Relaxed structures: Pm-3m CuAu3(100) on I-42d AgInTe2(001)

5 cells of CuAu3(100) on 2 of AgInTe2(001), with [02-1] along [110]; the film is strained by +2.8% and +2.8% in the plane and −4.0% along its normal. The learned potential PET-MAD placed the film on the substrate, for up to three pairs of terminations. DFT then relaxed up to 6 Å on each side of the interface, with the rest of the substrate held and the rest of the film rigid, and the same atoms of each slab alone.

The interface (14 Ag, 45 Au, 15 Cu, 14 In and 28 Te atoms), relaxed in r2SCAN+rVV10:
116
Lattice="6.4964 6.4964 0 -6.4964 6.4964 0 0 0 46.08" pbc="T T F"
Te -1.902 5.431 6.724
Te 4.595 5.431 6.724
Ag -2.347 3.596 8.588
Ag -2.347 10.092 8.588
In -0.509 6.089 8.885
In 5.988 6.089 8.885
Te 1.646 4.731 10.029
Te 1.646 11.228 10.029
Te -1.735 8.142 10.347
Te 4.761 8.142 10.347
In 0.046 3.262 11.817
Ag -3.434 6.338 11.786
Ag 3.062 6.338 11.786
In 0.046 9.759 11.817
Te -1.624 4.9 13.381
Te 4.872 4.9 13.381
Te -4.872 8.093 13.381
Te 1.624 8.093 13.381
Ag 0 0 14.967
In -3.248 3.248 14.967
In 3.248 3.248 14.967
Ag 0 6.496 14.967
Te -1.596 1.624 16.554
Te 1.596 4.872 16.554
Te -1.596 8.12 16.554
Te 1.596 11.369 16.554
Ag 0 3.248 18.14
In -3.248 6.496 18.14
In 3.248 6.496 18.14
Ag 0 9.745 18.14
Te 1.624 1.652 19.726
Te -1.624 4.845 19.726
Te 1.624 8.148 19.726
Te -1.624 11.341 19.726
In 0 0 21.313
Ag -3.248 3.248 21.313
Ag 3.248 3.248 21.313
In 0 6.496 21.313
Te -4.845 4.872 22.899
Te 1.652 4.872 22.899
Te -1.652 8.12 22.899
Te 4.845 8.12 22.899
In 0.036 3.267 24.49
Ag -3.353 6.593 24.509
Ag 3.188 6.559 24.476
In -0.002 9.805 24.483
Te 4.671 4.747 26.035
Te -1.756 4.799 25.991
Te 1.399 7.969 26.088
Te 1.355 1.457 26.158
In -2.681 8.845 27.499
In 3.683 9.061 27.5
Ag -0.755 6.815 27.748
Ag 5.661 6.733 27.765
Te -4.701 5.002 28.284
Te 1.781 5.108 28.307
Au -1.476 2.004 29.744
Au -2.624 5.999 29.708
Au -0.496 11.099 29.685
Au 2.377 2.953 29.775
Au 1.125 7.337 29.786
Cu -0.245 4.627 29.89
Cu 3.701 6.006 29.869
Cu -5.484 7.103 29.909
Cu -1.478 8.463 29.876
Cu 2.458 9.687 29.975
Au 0.425 2.607 31.713
Au -2.108 3.971 31.685
Au 5.587 6.522 31.733
Au -0.844 6.551 31.735
Au 0.406 9.184 31.671
Au -2.217 10.424 31.691
Au -4.753 5.21 31.776
Au 1.741 5.228 31.793
Au -3.502 7.759 31.796
Au 3.018 7.86 31.794
Cu -0.189 4.564 33.633
Cu 3.672 5.888 33.643
Cu -5.461 7.156 33.647
Cu -1.534 8.495 33.626
Cu 2.393 9.798 33.626
Au -0.235 11.054 33.645
Au -1.526 1.999 33.656
Au 2.387 3.268 33.656
Au -2.794 5.865 33.669
Au 1.044 7.208 33.662
Au 0.425 2.63 35.572
Au -2.172 3.93 35.573
Au -4.772 5.228 35.572
Au 1.725 5.229 35.573
Au -0.874 6.527 35.572
Au 5.623 6.528 35.573
Au -3.472 7.827 35.573
Au 3.024 7.827 35.572
Au 0.426 9.127 35.573
Au -2.174 10.425 35.572
Au -1.524 1.98 37.481
Au 2.373 3.279 37.481
Cu -0.221 4.581 37.532
Au -2.824 5.878 37.481
Cu 3.677 5.881 37.532
Cu -5.418 7.18 37.532
Au 1.074 7.177 37.481
Cu -1.52 8.479 37.532
Cu 2.378 9.778 37.532
Au -0.225 11.075 37.481
Au 0.424 2.633 39.37
Au -2.171 3.932 39.368
Au -4.773 5.231 39.37
Au 1.727 5.231 39.368
Au -0.875 6.531 39.37
Au 5.625 6.53 39.368
Au -3.47 7.83 39.368
Au 3.023 7.83 39.37
Au 0.428 9.129 39.368
Au -2.174 10.428 39.37

The strained slab of Pm-3m CuAu3(100) alone (45 Au and 15 Cu atoms), relaxed in r2SCAN+rVV10:
60
Lattice="6.4964 6.4964 0 -6.4964 6.4964 0 0 0 23.04" pbc="T T F"
Au -1.677 1.883 6.72
Au -2.714 6.108 6.744
Au 2.626 3.2 6.755
Au 0.936 7.229 6.767
Au -0.362 10.909 6.754
Cu -5.251 7.287 6.949
Cu -0.34 4.786 6.96
Cu 3.785 5.804 6.976
Cu -1.488 8.48 6.967
Cu 2.309 9.559 6.967
Au 0.388 2.723 8.524
Au -4.75 5.187 8.509
Au -2.23 3.919 8.605
Au 1.722 5.209 8.594
Au 5.758 6.556 8.639
Au 3.034 7.721 8.74
Au -0.889 6.548 8.84
Au -3.493 7.837 8.834
Au 0.436 9.123 8.802
Au -2.165 10.453 8.851
Au -1.482 1.996 10.591
Au 2.294 3.315 10.632
Cu -0.252 4.539 10.572
Au -2.884 5.807 10.628
Cu 3.702 5.898 10.625
Cu -5.442 7.199 10.592
Cu 2.419 9.766 10.583
Au -0.156 11.131 10.632
Au 1.107 7.138 10.657
Cu -1.527 8.485 10.668
Au 0.427 2.63 12.544
Au -2.171 3.93 12.544
Au -4.77 5.228 12.544
Au 1.727 5.229 12.544
Au -0.872 6.528 12.544
Au 5.625 6.529 12.544
Au -3.47 7.828 12.544
Au 3.026 7.827 12.544
Au 0.428 9.127 12.544
Au -2.171 10.425 12.544
Au -1.522 1.98 14.452
Au 2.376 3.28 14.452
Cu -0.219 4.582 14.503
Au -2.822 5.878 14.452
Cu 3.679 5.881 14.503
Cu -5.416 7.18 14.503
Au 1.076 7.177 14.452
Cu -1.518 8.479 14.503
Cu 2.38 9.779 14.503
Au -0.223 11.075 14.452
Au 0.426 2.633 16.341
Au -2.168 3.932 16.34
Au -4.771 5.232 16.341
Au 1.729 5.231 16.34
Au -0.873 6.531 16.341
Au 5.627 6.531 16.34
Au -3.468 7.83 16.34
Au 3.025 7.83 16.341
Au 0.43 9.129 16.34
Au -2.172 10.429 16.341

The interface (14 Ag, 45 Au, 15 Cu, 14 In and 28 Te atoms), relaxed in r2SCAN+rVV10:
116
Lattice="6.4964 6.4964 0 -6.4964 6.4964 0 0 0 46.08" pbc="T T F"
Te -1.902 5.431 6.606
Te 4.595 5.431 6.606
Ag -2.347 3.596 8.47
Ag -2.347 10.092 8.47
In -0.509 6.089 8.767
In 5.988 6.089 8.767
Te 1.646 4.731 9.911
Te 1.646 11.228 9.911
Te -1.735 8.142 10.229
Te 4.761 8.142 10.229
In 0.046 3.262 11.699
Ag -3.434 6.338 11.668
Ag 3.062 6.338 11.668
In 0.046 9.759 11.699
Te -1.624 4.9 13.264
Te 4.872 4.9 13.264
Te -4.872 8.093 13.264
Te 1.624 8.093 13.264
Ag 0 0 14.85
In -3.248 3.248 14.85
In 3.248 3.248 14.85
Ag 0 6.496 14.85
Te -1.596 1.624 16.436
Te 1.596 4.872 16.436
Te -1.596 8.12 16.436
Te 1.596 11.369 16.436
Ag 0 3.248 18.022
In -3.248 6.496 18.022
In 3.248 6.496 18.022
Ag 0 9.745 18.022
Te 1.624 1.652 19.609
Te -1.624 4.845 19.609
Te 1.624 8.148 19.609
Te -1.624 11.341 19.609
In 0 0 21.195
Ag -3.248 3.248 21.195
Ag 3.248 3.248 21.195
In 0 6.496 21.195
Te -4.845 4.872 22.781
Te 1.652 4.872 22.781
Te -1.652 8.12 22.781
Te 4.845 8.12 22.781
In 0.011 3.291 24.371
Ag -3.354 6.604 24.385
Ag 3.149 6.596 24.378
In 0.002 9.797 24.372
Te -1.805 4.776 25.895
Te 4.681 4.783 25.911
Te 1.348 1.471 26.035
Te 1.368 7.982 26.013
In -2.737 8.913 27.375
In 3.76 8.946 27.399
Ag -0.839 6.771 27.63
Ag 5.654 6.748 27.687
Te -4.725 5.039 28.042
Te 1.758 5.086 28.064
Au -1.453 1.992 29.792
Au -0.298 4.572 29.804
Au -2.771 5.921 29.79
Au 3.706 5.94 29.803
Au -1.489 8.483 29.775
Au -0.318 11.062 29.798
Au 2.387 3.156 29.855
Au -5.431 7.16 29.88
Au 1.029 7.159 29.875
Au 2.404 9.598 29.865
Cu 0.424 2.584 31.703
Au -2.142 3.938 31.723
Cu -0.941 6.511 31.723
Au 5.558 6.513 31.748
Au 0.401 9.105 31.729
Cu -2.135 10.432 31.699
Cu -4.748 5.197 31.782
Au 1.758 5.181 31.778
Au -3.463 7.82 31.766
Cu 3.001 7.821 31.768
Au 2.383 9.759 33.643
Au -1.526 1.976 33.668
Au 2.375 3.254 33.677
Au -0.217 4.56 33.666
Au -2.837 5.864 33.669
Au 3.669 5.864 33.695
Au -5.442 7.152 33.659
Au 1.053 7.158 33.664
Au -1.528 8.472 33.682
Au -0.209 11.056 33.652
Cu 0.424 2.61 35.603
Au -2.175 3.915 35.585
Cu -4.773 5.209 35.603
Au 1.723 5.214 35.585
Cu -0.875 6.508 35.603
Au 5.62 6.514 35.585
Au -3.474 7.813 35.585
Cu 3.023 7.807 35.603
Au 0.423 9.112 35.585
Cu -2.175 10.406 35.603
Au -1.527 1.967 37.523
Au 2.371 3.266 37.523
Au -0.227 4.564 37.523
Au -2.826 5.865 37.523
Au 3.671 5.864 37.523
Au -5.424 7.163 37.523
Au 1.072 7.164 37.523
Au -1.526 8.462 37.523
Au 2.372 9.761 37.523
Au -0.227 11.062 37.523
Cu 0.424 2.617 39.247
Cu -4.773 5.216 39.247
Cu -0.875 6.515 39.247
Cu 3.022 7.814 39.247
Cu -2.175 10.413 39.247
Au -2.176 3.914 39.483
Au 1.722 5.214 39.483
Au 5.62 6.513 39.483
Au -3.475 7.812 39.483
Au 0.423 9.111 39.483

The strained slab of Pm-3m CuAu3(100) alone (45 Au and 15 Cu atoms), relaxed in r2SCAN+rVV10:
60
Lattice="6.4964 6.4964 0 -6.4964 6.4964 0 0 0 23.04" pbc="T T F"
Au -1.529 1.961 6.719
Au 2.369 3.26 6.719
Au -0.231 4.56 6.72
Au -2.828 5.858 6.719
Au 3.667 5.859 6.72
Au -5.428 7.159 6.72
Au 1.069 7.158 6.719
Au -1.531 8.458 6.72
Au 2.367 9.757 6.72
Au -0.23 11.056 6.719
Cu 0.417 2.613 8.559
Au -2.182 3.909 8.608
Cu -4.78 5.211 8.559
Au 1.716 5.209 8.608
Cu -0.882 6.511 8.559
Au 5.614 6.508 8.608
Au -3.481 7.807 8.608
Cu 3.016 7.81 8.559
Au 0.417 9.107 8.608
Cu -2.181 10.409 8.559
Au -1.532 1.963 10.515
Au 2.366 3.262 10.515
Au -0.232 4.562 10.515
Au -2.831 5.861 10.515
Au 3.666 5.861 10.515
Au -5.429 7.16 10.515
Au 1.067 7.16 10.515
Au -1.532 8.46 10.515
Au 2.366 9.759 10.515
Au -0.233 11.058 10.515
Cu 0.417 2.61 12.442
Au -2.182 3.915 12.423
Cu -4.78 5.208 12.442
Au 1.716 5.214 12.423
Cu -0.882 6.507 12.442
Au 5.614 6.513 12.423
Au -3.481 7.812 12.423
Cu 3.016 7.807 12.442
Au 0.416 9.112 12.423
Cu -2.181 10.405 12.442
Au -1.534 1.966 14.361
Au 2.364 3.266 14.361
Au -0.234 4.564 14.362
Au -2.833 5.864 14.361
Au 3.664 5.863 14.362
Au -5.431 7.162 14.362
Au 1.065 7.163 14.361
Au -1.533 8.462 14.362
Au 2.365 9.761 14.362
Au -0.234 11.061 14.361
Cu 0.417 2.617 16.086
Cu -4.78 5.215 16.086
Cu -0.882 6.515 16.086
Cu 3.016 7.814 16.086
Cu -2.182 10.412 16.086
Au -2.183 3.914 16.321
Au 1.715 5.213 16.321
Au 5.613 6.512 16.321
Au -3.482 7.812 16.321
Au 0.416 9.111 16.321
